Relaxed structures: β-Ga2O3/β-Al0.5In0.25Ga1.25O3 on β-AlGaO3(010)

Each layer is strained to the substrate's lattice, and an alloy is one ordered cell. In a superlattice, the layers' middles were held while the interfaces relaxed.

A superlattice of the two layers (Al7Ga45In4O84), relaxed in r2SCAN:
140
Lattice="5.714 0 0 -2.8961 11.6772 0 0 0 21.5704" pbc="T T T"
Ga 4.259 0.977 0.045
O 2.805 6.048 0.03
Ga -0.104 7.747 0
Ga -1.479 10.619 0.038
O 0.138 1.859 0.071
O 2.638 1.858 0.072
O 0.128 9.701 0.06
O 2.64 9.736 0.089
O 1.47 3.702 1.542
O 4.289 3.817 1.531
Ga 0.04 4.846 1.542
Al 1.281 1.779 1.583
Ga 2.848 7.054 1.556
O -1.253 7.854 1.554
O 1.257 7.952 1.562
Al 1.461 9.83 1.583
O -1.474 11.626 1.565
O 1.343 11.64 1.567
Ga 4.254 0.973 3.101
O 0.158 1.807 3.104
O 2.621 1.841 3.104
In 2.94 3.972 3.084
O 0.071 5.848 3.087
O 2.823 6.061 3.098
Ga -0.088 7.769 3.094
O 0.138 9.722 3.097
O 2.614 9.742 3.105
Ga -1.494 10.615 3.095
Al 1.262 1.753 4.634
O 1.45 3.686 4.634
O 4.29 3.82 4.634
Ga 0.035 4.858 4.634
Ga 2.852 7.053 4.634
O -1.254 7.871 4.634
O 1.266 7.969 4.634
Al 1.475 9.844 4.634
O -1.474 11.605 4.634
O 1.344 11.646 4.634
Ga 4.253 0.963 6.179
O 0.161 1.793 6.179
O 2.621 1.834 6.179
In 2.932 3.962 6.179
O 0.075 5.857 6.179
O 2.824 6.06 6.179
Ga -0.088 7.782 6.179
O 0.14 9.725 6.179
O 2.612 9.749 6.179
Ga -1.492 10.618 6.179
Al 1.278 1.77 7.701
O 1.466 3.698 7.735
O 4.283 3.833 7.738
Ga 0.042 4.852 7.726
Ga 2.852 7.05 7.721
O -1.253 7.869 7.729
O 1.261 7.961 7.724
Al 1.471 9.83 7.715
O -1.477 11.611 7.724
O 1.336 11.633 7.715
Ga 4.252 0.953 9.249
O 0.127 1.851 9.21
O 2.64 1.856 9.211
In 2.96 3.972 9.317
O 0.037 5.819 9.292
O 2.802 6.05 9.25
Ga -0.098 7.749 9.282
O 0.135 9.707 9.276
O 2.605 9.755 9.253
Ga -1.493 10.605 9.255
Ga 1.265 1.809 10.787
Ga 2.832 6.974 10.831
O -1.281 7.823 10.817
O 1.265 7.934 10.808
Al 1.464 9.825 10.782
O -1.449 11.599 10.8
O 1.348 11.658 10.809
O 1.514 3.784 10.908
Ga 0.006 4.837 10.857
O 4.207 3.858 10.978
Ga 4.253 1.007 12.334
O 0.13 1.883 12.349
O 2.807 5.898 12.331
O 0.125 9.689 12.304
O 2.634 9.737 12.277
Ga -1.482 10.605 12.334
O 2.693 1.986 12.354
Ga 2.931 3.958 12.403
O 0.042 5.846 12.378
Ga -0.115 7.746 12.359
O 4.242 0.035 13.893
Ga 1.314 1.838 13.875
O 1.555 3.82 13.891
O 4.128 3.902 13.91
Ga -0.01 4.801 13.887
Ga 2.832 6.887 13.883
O -1.312 7.808 13.886
O 1.262 7.865 13.886
Ga 1.506 9.818 13.871
O -1.444 11.607 13.876
Ga 4.277 1.046 15.423
O 0.141 1.947 15.423
O 2.704 2.012 15.423
Ga 2.944 3.973 15.423
O 0.016 5.795 15.423
O 2.802 5.882 15.423
Ga -0.126 7.704 15.423
O 0.113 9.665 15.423
O 2.677 9.73 15.423
Ga -1.459 10.631 15.423
O 4.25 0.043 16.96
Ga 1.322 1.865 16.96
O 1.561 3.827 16.96
O 4.125 3.892 16.96
Ga -0.011 4.793 16.96
Ga 2.829 6.885 16.96
O -1.307 7.785 16.96
O 1.256 7.85 16.96
Ga 1.496 9.812 16.96
O -1.432 11.634 16.96
Ga 4.261 1.04 18.499
O 0.143 1.9 18.495
O 2.69 1.993 18.498
Ga 2.93 3.963 18.455
O 0.039 5.838 18.469
O 2.81 5.897 18.516
Ga -0.119 7.738 18.485
O 0.118 9.681 18.488
O 2.674 9.715 18.508
Ga -1.466 10.625 18.492
O 1.517 3.787 19.943
O 4.21 3.852 19.876
O 4.247 0.039 20.038
Ga 0.007 4.835 19.99
Ga 2.841 6.963 20.017
O -1.286 7.837 20.033
O 1.251 7.888 20.039
O -1.457 11.587 20.047
Ga 1.272 1.807 20.059
Ga 1.505 9.832 20.064
In 2.959 3.973 21.53
O 0.031 5.817 21.553
